Relaxed structures from a DFT study of interstitial F at the 90° Shockley partial in Ge (Fd-3m)

They can include metastable forms and reference structures, such as a clean host or a free molecule. Learned potentials proposed many of the starting structures, and made any amorphous part.

The defect in the dipole's cell (FGe576, charge -1), relaxed in r2SCAN:
577
Lattice="19.6782 -19.7375 0.0104 21.9969 19.7375 -0.0297 0 0 16.0607" pbc="T T T"
Ge 20.504 -16.855 0.014
Ge 22.785 -16.017 0.013
Ge 15.733 -13.568 0.012
Ge 22.695 -13.559 0.009
Ge 18.051 -12.739 0.013
Ge 24.974 -12.691 0.006
Ge 11.014 -10.288 0.016
Ge 18.02 -10.271 0.009
Ge 24.948 -10.249 0.003
Ge 20.341 -9.451 0.007
Ge 20.373 -6.989 0.008
Ge 27.268 -6.988 -0.006
Ge 15.734 -6.156 0.002
Ge 22.694 -6.163 0.004
Ge 29.574 -6.179 0.016
Ge 8.611 -6.144 0.009
Ge 15.836 -3.687 0.002
Ge 22.808 -3.704 0.004
Ge 29.61 -3.729 0.025
Ge 3.828 -2.876 0.02
Ge 18.208 -2.878 0.002
Ge 25.118 -2.829 -0.005
Ge 18.526 -0.426 0.009
Ge 1.128 0.416 0.031
Ge 20.861 0.411 -0.011
Ge 35.519 2.815 -0.001
Ge 7.673 2.919 -0.006
Ge 21.155 2.865 0.001
Ge 14.358 3.019 0.016
Ge 30.618 3.605 0.036
Ge 23.503 3.696 0
Ge 37.821 3.702 -0.005
Ge 16.661 3.764 0.003
Ge 30.665 6.099 0.02
Ge 16.722 6.2 0.006
Ge 23.61 6.159 -0.001
Ge 33.004 6.949 -0.011
Ge 19.028 7.004 -0.002
Ge 25.951 6.975 0
Ge 25.981 9.444 -0.003
Ge 12.158 9.459 -0.014
Ge 19.047 9.452 0.001
Ge 14.458 10.257 0.023
Ge 21.351 10.281 -0.007
Ge 28.315 10.26 0.01
Ge 21.314 12.739 -0.01
Ge 28.289 12.739 -0.005
Ge 16.72 13.506 -0.017
Ge 23.618 13.565 -0.012
Ge 23.522 16.026 -0.014
Ge 18.893 16.836 -0.017
Ge 3.494 -0.412 0.081
Ge 7.95 0.45 0.071
Ge 14.431 12.69 0.057
Ge 31.923 -2.964 0.155
Ge 13.924 0.641 0.274
Ge 32.51 -0.623 0.693
Ge 11.604 0.65 1.304
Ge 34.806 -0.641 1.728
Ge 11.043 3.002 1.841
Ge 12.197 -6.082 1.943
Ge 12.234 -3.576 1.875
Ge 24.356 0.376 1.891
Ge 8.716 7.07 1.937
Ge 17.045 -16.855 2.02
Ge 19.338 -16.015 2.023
Ge 19.234 -13.558 2.017
Ge 26.125 -13.525 1.998
Ge 14.502 -12.797 2.018
Ge 21.536 -12.732 2.014
Ge 14.502 -10.299 2.01
Ge 21.502 -10.275 2.011
Ge 28.376 -10.246 1.981
Ge 16.839 -9.463 2.019
Ge 30.69 -9.49 2
Ge 9.838 -9.436 2.026
Ge 23.804 -9.439 2.012
Ge 30.681 -7.071 2.006
Ge 16.875 -6.983 2.022
Ge 23.831 -6.989 2.009
Ge 9.844 -6.926 2.013
Ge 19.219 -6.169 2.017
Ge 26.139 -6.166 2.002
Ge 5.032 -3.688 2.034
Ge 19.329 -3.702 2.021
Ge 26.216 -3.715 1.989
Ge 35.226 -3.028 2.011
Ge 21.676 -2.874 2.006
Ge 28.529 -2.916 2.043
Ge 7.355 -2.826 2.043
Ge 14.679 -2.816 1.987
Ge 28.807 -0.462 1.988
Ge 21.976 -0.419 1.992
Ge 17.493 0.422 2.038
Ge 39.366 0.418 1.984
Ge 24.649 2.837 1.995
Ge 4.264 2.887 2.014
Ge 17.72 2.88 2.015
Ge 34.159 3.526 1.997
Ge 20.042 3.702 2.01
Ge 27.032 3.656 1.994
Ge 6.509 3.77 1.979
Ge 13.272 3.899 1.997
Ge 27.126 6.134 2.001
Ge 34.159 6.05 1.99
Ge 20.147 6.16 2.006
Ge 13.299 6.304 2.01
Ge 29.492 6.926 2.037
Ge 15.609 7.035 2.013
Ge 22.467 6.992 2.004
Ge 29.505 9.428 2.018
Ge 15.611 9.462 2.025
Ge 22.499 9.455 2.004
Ge 17.904 10.28 2.008
Ge 24.82 10.281 2.002
Ge 17.864 12.723 2.006
Ge 24.793 12.747 2
Ge 20.151 13.556 1.999
Ge 27.114 13.581 2.003
Ge 20.05 16.007 1.99
Ge 22.328 16.848 1.992
Ge 22.015 19.31 2.001
Ge 32.968 -6.274 2.102
Ge 15.178 -0.385 2.084
Ge 4.67 0.436 2.087
Ge 31.697 2.758 2.109
Ge 32.953 -3.85 2.162
Ge 7.084 -0.355 2.196
Ge 31.105 0.345 2.427
Ge 11.74 -0.356 3.607
Ge 35.764 0.349 3.825
Ge 11.13 -2.764 3.909
Ge 38.175 -0.437 3.936
Ge 27.65 0.38 3.94
Ge 9.887 3.856 3.861
Ge 9.873 6.279 3.92
Ge 20.513 -16.85 4.03
Ge 22.791 -16.009 4.031
Ge 15.726 -13.585 4.02
Ge 22.691 -13.558 4.023
Ge 18.046 -12.751 4.023
Ge 24.978 -12.727 4.016
Ge 11.005 -10.306 4.027
Ge 18.021 -10.284 4.021
Ge 24.939 -10.283 4.014
Ge 20.343 -9.46 4.019
Ge 27.231 -9.462 3.997
Ge 13.333 -9.43 4.008
Ge 20.377 -6.997 4.018
Ge 27.233 -7.035 4.007
Ge 13.35 -6.925 3.986
Ge 29.543 -6.305 4.013
Ge 22.696 -6.164 4.016
Ge 8.681 -6.055 4.031
Ge 15.712 -6.131 4.027
Ge 29.566 -3.9 4.022
Ge 36.336 -3.778 4.045
Ge 22.802 -3.707 4.011
Ge 15.788 -3.648 4.035
Ge 8.669 -3.533 4.023
Ge 3.798 -2.887 4.03
Ge 18.182 -2.864 4.029
Ge 25.124 -2.882 4.004
Ge 3.475 -0.422 4.036
Ge 25.332 -0.421 3.972
Ge 1.149 0.425 4.009
Ge 20.873 0.412 4.03
Ge 28.16 2.812 4.03
Ge 35.483 2.821 3.974
Ge 14.294 2.908 3.981
Ge 21.164 2.867 4.015
Ge 7.621 3.017 4.014
Ge 16.606 3.71 4.017
Ge 23.513 3.692 4
Ge 37.806 3.683 3.988
Ge 16.699 6.164 4.019
Ge 23.622 6.162 4.006
Ge 32.996 6.921 4.01
Ge 19.009 6.982 4.012
Ge 25.965 6.985 4.004
Ge 12.16 7.074 4.014
Ge 19.037 9.433 4.01
Ge 12.152 9.493 4.02
Ge 26 9.463 4.006
Ge 14.466 10.246 4.04
Ge 21.34 10.269 4.011
Ge 28.339 10.298 4.015
Ge 21.304 12.727 4.008
Ge 28.336 12.794 4.006
Ge 16.719 13.519 4.026
Ge 23.607 13.554 4.005
Ge 23.501 16.012 3.999
Ge 18.9 16.847 3.999
Ge 18.5 -0.411 4.087
Ge 14.034 0.446 4.062
Ge 30.61 3.572 4.147
Ge 30.641 6.078 4.081
Ge 14.447 12.667 4.074
Ge 31.795 -2.999 4.185
Ge 8.05 0.629 4.3
Ge 31.247 -0.642 4.726
Ge 10.36 0.641 5.342
Ge 28.918 -0.639 5.743
Ge 34.894 -0.453 5.95
Ge 39.352 0.409 5.941
Ge 10.921 2.983 5.87
Ge 17.016 -16.864 6.031
Ge 19.319 -16.029 6.035
Ge 19.223 -13.568 6.034
Ge 26.123 -13.509 6.038
Ge 14.55 -12.744 6.027
Ge 21.528 -12.742 6.032
Ge 14.526 -10.265 6.014
Ge 21.493 -10.284 6.03
Ge 28.384 -10.257 6
Ge 23.796 -9.456 6.022
Ge 30.684 -9.46 6.037
Ge 9.836 -9.446 6.037
Ge 16.859 -9.448 6.025
Ge 16.89 -6.978 6.022
Ge 23.817 -7.008 6.024
Ge 30.679 -7.04 6.044
Ge 9.842 -6.939 6.034
Ge 19.232 -6.167 6.024
Ge 26.122 -6.201 6.016
Ge 12.19 -6.092 6.01
Ge 26.181 -3.764 6.018
Ge 5.014 -3.709 6.028
Ge 19.342 -3.705 6.024
Ge 12.22 -3.588 5.985
Ge 28.485 -3.018 6.005
Ge 21.689 -2.874 6.021
Ge 35.168 -2.923 6.027
Ge 7.316 -2.822 6.019
Ge 21.982 -0.421 6.034
Ge 24.317 0.419 6.011
Ge 4.271 2.9 6.027
Ge 17.704 2.872 6.029
Ge 24.633 2.873 6.021
Ge 13.232 3.743 5.997
Ge 20.036 3.696 6.019
Ge 27.008 3.683 6.018
Ge 34.312 3.659 6.023
Ge 6.52 3.794 6.042
Ge 34.228 6.137 6.013
Ge 13.267 6.188 6.005
Ge 20.143 6.157 6.02
Ge 27.109 6.154 6.021
Ge 8.732 7.048 5.956
Ge 15.575 6.989 6.028
Ge 22.469 6.981 6.015
Ge 15.594 9.429 6.044
Ge 22.498 9.444 6.016
Ge 29.495 9.45 6.031
Ge 17.896 10.245 6.02
Ge 24.819 10.268 6.015
Ge 17.869 12.687 6.017
Ge 24.787 12.734 6.01
Ge 20.147 13.555 6.013
Ge 27.106 13.562 6.012
Ge 20.058 16.014 6.009
Ge 22.338 16.852 6.008
Ge 22.039 19.32 5.981
Ge 32.978 -6.267 6.088
Ge 32.95 -3.845 6.141
Ge 14.631 -2.815 6.068
Ge 6.804 -0.384 6.128
Ge 4.501 0.433 6.066
Ge 17.317 0.428 6.095
Ge 31.988 2.795 6.141
Ge 29.464 6.962 6.054
Ge 14.891 -0.346 6.203
Ge 32.615 0.382 6.445
Ge 10.229 -0.389 7.62
Ge 27.947 0.34 7.841
Ge 10.85 -2.802 7.916
Ge 36.041 0.378 7.923
Ge 9.889 3.843 7.911
Ge 20.506 -16.854 8.044
Ge 22.786 -16.016 8.043
Ge 15.734 -13.566 8.042
Ge 22.696 -13.558 8.039
Ge 18.052 -12.737 8.043
Ge 24.974 -12.691 8.037
Ge 11.006 -10.3 8.047
Ge 18.021 -10.269 8.039
Ge 24.948 -10.249 8.033
Ge 13.343 -9.456 8.024
Ge 20.343 -9.449 8.037
Ge 27.25 -9.43 8.008
Ge 13.376 -6.967 8.001
Ge 20.375 -6.986 8.038
Ge 27.269 -6.99 8.024
Ge 15.73 -6.16 8.032
Ge 22.7 -6.162 8.034
Ge 29.577 -6.189 8.046
Ge 8.611 -6.144 8.039
Ge 36.321 -3.796 8.01
Ge 8.527 -3.667 8.028
Ge 15.833 -3.69 8.033
Ge 22.805 -3.7 8.035
Ge 18.205 -2.879 8.032
Ge 25.138 -2.876 8.025
Ge 18.518 -0.426 8.039
Ge 25.518 -0.43 7.959
Ge 38.345 -0.435 7.985
Ge 20.851 0.416 8.018
Ge 28.206 2.809 7.986
Ge 35.524 2.817 8.033
Ge 7.673 2.918 8.025
Ge 21.152 2.869 8.031
Ge 14.356 3.02 8.046
Ge 23.501 3.699 8.031
Ge 37.826 3.705 8.025
Ge 16.659 3.764 8.034
Ge 30.648 6.085 8.046
Ge 16.721 6.201 8.036
Ge 23.609 6.161 8.029
Ge 9.865 6.264 7.965
Ge 32.997 6.931 8.02
Ge 12.165 7.036 8.008
Ge 19.027 7.004 8.029
Ge 25.952 6.972 8.032
Ge 25.981 9.443 8.028
Ge 12.159 9.456 8.015
Ge 19.047 9.452 8.032
Ge 21.35 10.28 8.023
Ge 28.314 10.259 8.041
Ge 21.314 12.738 8.021
Ge 28.288 12.738 8.026
Ge 16.72 13.506 8.014
Ge 23.618 13.567 8.019
Ge 23.522 16.026 8.017
Ge 18.894 16.834 8.014
Ge 29.611 -3.742 8.055
Ge 3.828 -2.876 8.051
Ge 3.496 -0.412 8.111
Ge 1.131 0.416 8.06
Ge 7.95 0.45 8.101
Ge 30.62 3.581 8.073
Ge 14.459 10.254 8.052
Ge 14.433 12.686 8.086
Ge 31.924 -2.984 8.185
Ge 13.922 0.642 8.305
Ge 32.489 -0.642 8.719
Ge 11.603 0.65 9.335
Ge 34.8 -0.632 9.757
Ge 12.233 -3.577 9.905
Ge 11.042 3.002 9.871
Ge 17.049 -16.854 10.05
Ge 19.236 -13.556 10.047
Ge 26.125 -13.526 10.028
Ge 14.503 -12.797 10.049
Ge 21.538 -12.73 10.044
Ge 14.501 -10.3 10.041
Ge 21.504 -10.273 10.041
Ge 28.376 -10.247 10.012
Ge 16.839 -9.464 10.049
Ge 30.691 -9.496 10.03
Ge 23.807 -9.437 10.042
Ge 30.684 -7.079 10.035
Ge 23.835 -6.985 10.041
Ge 9.843 -6.928 10.042
Ge 19.22 -6.17 10.047
Ge 26.145 -6.166 10.034
Ge 12.197 -6.083 9.973
Ge 26.235 -3.712 10.038
Ge 35.223 -3.023 10.04
Ge 21.676 -2.875 10.04
Ge 14.677 -2.816 10.017
Ge 21.961 -0.419 10.019
Ge 28.81 -0.447 9.975
Ge 24.332 0.404 9.969
Ge 39.374 0.42 10.014
Ge 4.264 2.887 10.044
Ge 17.718 2.88 10.045
Ge 24.657 2.857 10.027
Ge 34.17 3.525 10.031
Ge 27.055 3.641 10.025
Ge 20.04 3.703 10.041
Ge 6.509 3.769 10.01
Ge 13.271 3.899 10.028
Ge 34.158 6.049 10.024
Ge 27.128 6.125 10.028
Ge 20.146 6.16 10.037
Ge 13.299 6.304 10.041
Ge 15.609 7.035 10.045
Ge 22.467 6.992 10.037
Ge 8.716 7.069 9.967
Ge 29.506 9.423 10.046
Ge 22.499 9.455 10.035
Ge 17.904 10.279 10.038
Ge 24.819 10.282 10.031
Ge 17.864 12.723 10.036
Ge 24.793 12.749 10.029
Ge 20.151 13.555 10.03
Ge 27.114 13.582 10.033
Ge 20.051 16.006 10.021
Ge 22.329 16.848 10.022
Ge 22.02 19.31 10.03
Ge 19.342 -16.014 10.052
Ge 9.838 -9.439 10.056
Ge 16.875 -6.984 10.052
Ge 32.971 -6.282 10.131
Ge 5.032 -3.687 10.064
Ge 19.327 -3.702 10.051
Ge 28.55 -2.91 10.073
Ge 7.355 -2.826 10.073
Ge 15.177 -0.385 10.114
Ge 4.67 0.436 10.118
Ge 17.491 0.423 10.07
Ge 31.707 2.757 10.149
Ge 29.491 6.917 10.072
Ge 15.611 9.462 10.056
Ge 32.956 -3.86 10.194
Ge 7.085 -0.354 10.226
Ge 31.107 0.345 10.453
Ge 11.74 -0.356 11.638
Ge 11.13 -2.764 11.94
Ge 27.639 0.381 11.933
Ge 35.772 0.351 11.858
Ge 9.886 3.856 11.892
Ge 24.978 -12.727 12.046
Ge 24.939 -10.284 12.045
Ge 20.343 -9.459 12.049
Ge 27.231 -9.463 12.028
Ge 13.334 -9.43 12.039
Ge 20.377 -6.997 12.049
Ge 27.232 -7.036 12.041
Ge 13.351 -6.924 12.016
Ge 29.545 -6.311 12.038
Ge 22.696 -6.164 12.047
Ge 22.801 -3.707 12.045
Ge 25.124 -2.882 12.041
Ge 25.326 -0.421 12.026
Ge 38.181 -0.437 11.961
Ge 1.15 0.425 12.04
Ge 35.492 2.823 12.009
Ge 14.293 2.908 12.012
Ge 21.164 2.867 12.044
Ge 7.621 3.017 12.044
Ge 16.606 3.711 12.049
Ge 23.514 3.691 12.038
Ge 37.811 3.684 12.016
Ge 23.623 6.161 12.038
Ge 9.873 6.279 11.951
Ge 32.997 6.921 12.044
Ge 19.009 6.981 12.043
Ge 25.966 6.985 12.03
Ge 12.16 7.074 12.045
Ge 19.036 9.433 12.041
Ge 26 9.464 12.032
Ge 21.339 10.269 12.042
Ge 28.34 10.296 12.043
Ge 21.304 12.727 12.038
Ge 28.336 12.793 12.035
Ge 23.607 13.554 12.035
Ge 23.501 16.012 12.029
Ge 18.901 16.847 12.027
Ge 20.513 -16.85 12.061
Ge 22.791 -16.009 12.061
Ge 15.728 -13.584 12.051
Ge 22.691 -13.558 12.053
Ge 18.048 -12.75 12.053
Ge 11.005 -10.306 12.058
Ge 18.022 -10.283 12.051
Ge 8.682 -6.055 12.061
Ge 15.713 -6.13 12.057
Ge 29.576 -3.909 12.052
Ge 36.335 -3.775 12.074
Ge 15.788 -3.648 12.064
Ge 8.669 -3.533 12.053
Ge 3.798 -2.887 12.061
Ge 18.183 -2.864 12.06
Ge 3.476 -0.422 12.066
Ge 18.502 -0.411 12.117
Ge 14.034 0.446 12.094
Ge 20.877 0.412 12.069
Ge 28.163 2.809 12.076
Ge 30.643 6.074 12.116
Ge 16.699 6.164 12.05
Ge 12.152 9.493 12.052
Ge 14.466 10.246 12.072
Ge 14.447 12.668 12.107
Ge 16.719 13.521 12.054
Ge 31.804 -3 12.21
Ge 30.614 3.567 12.192
Ge 8.05 0.629 12.33
Ge 31.219 -0.659 12.752
Ge 10.36 0.641 13.372
Ge 28.883 -0.69 13.705
Ge 10.921 2.983 13.9
Ge 14.529 -10.261 14.044
Ge 28.384 -10.256 14.031
Ge 26.113 -6.206 14.048
Ge 12.191 -6.09 14.04
Ge 12.221 -3.587 14.015
Ge 28.465 -3.051 14.028
Ge 7.316 -2.822 14.05
Ge 34.883 -0.455 13.967
Ge 39.352 0.409 13.97
Ge 13.232 3.743 14.028
Ge 26.987 3.697 14.048
Ge 34.315 3.669 14.049
Ge 34.235 6.145 14.046
Ge 13.267 6.189 14.036
Ge 27.109 6.163 14.047
Ge 8.732 7.049 13.986
Ge 22.469 6.981 14.046
Ge 22.499 9.444 14.046
Ge 17.896 10.246 14.05
Ge 24.82 10.266 14.044
Ge 17.869 12.687 14.046
Ge 24.788 12.733 14.04
Ge 20.147 13.556 14.044
Ge 27.106 13.562 14.042
Ge 20.057 16.014 14.04
Ge 22.338 16.852 14.038
Ge 22.039 19.32 14.01
Ge 17.016 -16.865 14.062
Ge 19.318 -16.03 14.066
Ge 19.222 -13.569 14.065
Ge 26.123 -13.509 14.069
Ge 14.554 -12.739 14.058
Ge 21.526 -12.744 14.062
Ge 21.49 -10.287 14.061
Ge 23.793 -9.46 14.052
Ge 30.683 -9.457 14.068
Ge 9.837 -9.443 14.068
Ge 16.861 -9.445 14.056
Ge 16.892 -6.976 14.052
Ge 23.811 -7.014 14.056
Ge 30.677 -7.036 14.076
Ge 9.843 -6.938 14.064
Ge 32.976 -6.261 14.119
Ge 19.233 -6.165 14.055
Ge 26.157 -3.772 14.066
Ge 5.014 -3.71 14.058
Ge 19.344 -3.704 14.053
Ge 21.69 -2.872 14.056
Ge 35.172 -2.919 14.056
Ge 14.633 -2.814 14.098
Ge 22 -0.421 14.065
Ge 4.5 0.433 14.098
Ge 17.322 0.427 14.126
Ge 24.346 0.392 14.099
Ge 4.27 2.9 14.058
Ge 17.706 2.872 14.059
Ge 24.628 2.853 14.053
Ge 20.039 3.694 14.05
Ge 6.52 3.794 14.073
Ge 20.144 6.156 14.05
Ge 15.574 6.99 14.059
Ge 29.469 6.965 14.091
Ge 15.593 9.43 14.076
Ge 29.496 9.451 14.059
Ge 32.953 -3.839 14.175
Ge 6.803 -0.384 14.159
Ge 14.895 -0.346 14.233
Ge 32.001 2.801 14.183
Ge 32.61 0.385 14.47
Ge 10.229 -0.389 15.65
F 30.281 0.838 15.728
Ge 28.324 0.43 15.841
Ge 10.851 -2.802 15.946
Ge 36.035 0.374 15.945
Ge 9.889 3.843 15.942
Ge 27.249 -9.428 16.038
Ge 13.38 -6.961 16.031
Ge 36.322 -3.798 16.039
Ge 25.678 -0.412 15.998
Ge 38.34 -0.433 16.012
Ge 28.199 2.884 16.019
Ge 9.865 6.265 15.995
Ge 12.164 7.038 16.039
Ge 13.348 -9.448 16.054
Ge 8.527 -3.667 16.058
